Relaxed surfaces of GeTe (Fm-3m)

Miller indices refer to the conventional cell with roughly a = 6.0 Å. A slab's termination, or an adsorbate's site, needn't be the most stable one. Unless it was free, the lattice is the bulk crystal's, which may come from another functional.

A (100) slab with C added as an adsorbate (CGe6Te6), relaxed in RPBE with the first 8 atoms held:
13
Lattice="4.2945 4.2945 0 -4.2945 4.2945 0 0 0 20.3333" pbc="T T F"
Te -2.147 2.147 5.918
Te 2.147 2.147 5.918
Ge 0 0 6.069
Ge 0 4.295 6.069
Te 0 0 8.917
Ge -2.147 2.147 8.917
Ge 2.147 2.147 8.917
Te 0 4.295 8.917
Ge -0.142 4.077 11.869
Te 2.311 6.23 12.131
Te 2.16 2.615 12.213
C 3.322 4.391 12.694
Ge -3.625 4.395 13.615

A (100) slab with C added as an adsorbate (CGe6Te6), relaxed in RPBE with the first 8 atoms held:
13
Lattice="4.2945 4.2945 0 -4.2945 4.2945 0 0 0 20.3333" pbc="T T F"
Te -2.147 2.147 5.918
Te 2.147 2.147 5.918
Ge 0 0 6.069
Ge 0 4.295 6.069
Te 0 0 8.917
Ge -2.147 2.147 8.917
Ge 2.147 2.147 8.917
Te 0 4.295 8.917
Te -2.006 6.175 11.972
Ge -4.022 4.303 12.066
C 2.943 5.091 12.941
Te -1.619 2.848 13.057
Ge 1.563 3.886 13.597

A (110) slab with C added as an adsorbate (CGe8Te8), relaxed in RPBE with the first 10 atoms held:
17
Lattice="6.0733 0 0 0 8.589 0 0 0 22.849" pbc="T T F"
Te 3.037 0 5.814
Ge 0 0 6.219
Ge 3.037 1.767 7.991
Te 0 2.088 8.032
Te 0 6.501 8.032
Ge 3.037 6.822 7.991
Ge 0 0 10.175
Te 3.037 0 10.175
Ge 0 4.295 10.175
Te 3.037 4.295 10.175
Ge 2.622 2.333 12.152
Te 5.905 2.212 12.303
Te 0.297 6.442 12.304
Ge 3.562 6.066 12.551
Ge 5.741 4.51 14.101
C 3.849 4.941 14.152
Te 2.541 3.464 14.73

A (110) slab with C added as an adsorbate (CGe8Te8), relaxed in RPBE with the first 10 atoms held:
17
Lattice="6.0733 0 0 0 8.589 0 0 0 22.849" pbc="T T F"
Te 3.037 0 5.814
Ge 0 0 6.219
Ge 3.037 1.767 7.991
Te 0 2.088 8.032
Te 0 6.501 8.032
Ge 3.037 6.822 7.991
Ge 0 0 10.175
Te 3.037 0 10.175
Ge 0 4.295 10.175
Te 3.037 4.295 10.175
Ge 2.989 6.238 12.115
Te 6.015 2.247 12.237
Te 0.132 6.454 12.265
Ge 2.634 2.482 12.438
Ge 5.228 4.529 14.052
Te 2.335 3.74 15.085
C 0.556 4.589 15.354

A (110) slab with C added as an adsorbate (CGe8Te8, net moment 1 μB), relaxed in RPBE with the first 10 atoms held:
17
Lattice="6.0733 0 0 0 8.589 0 0 0 22.849" pbc="T T F"
Te 3.037 0 5.814
Ge 0 0 6.219
Ge 3.037 1.767 7.991
Te 0 2.088 8.032
Te 0 6.501 8.032
Ge 3.037 6.822 7.991
Ge 0 0 10.175
Te 3.037 0 10.175
Ge 0 4.295 10.175
Te 3.037 4.295 10.175
Te 6.063 2.21 12.31
Te 6.052 6.386 12.304
C 2.986 0.054 12.363
Ge 2.873 2.266 12.485
Ge 2.997 6.387 12.5
Ge 5.889 4.297 14.199
Te 3.113 4.29 14.643

A (110) slab with C added as an adsorbate (CGe8Te8), relaxed in RPBE with the first 10 atoms held:
17
Lattice="6.0733 0 0 0 8.589 0 0 0 22.849" pbc="T T F"
Te 3.037 0 5.814
Ge 0 0 6.219
Ge 3.037 1.767 7.991
Te 0 2.088 8.032
Te 0 6.501 8.032
Ge 3.037 6.822 7.991
Ge 0 0 10.175
Te 3.037 0 10.175
Ge 0 4.295 10.175
Te 3.037 4.295 10.175
C 0.32 0.012 12.123
Ge 2.901 2.435 12.34
Ge 2.901 6.159 12.335
Te 5.757 2.111 12.634
Te 5.761 6.494 12.628
Ge 0.101 4.304 14.514
Te 2.835 4.299 14.512
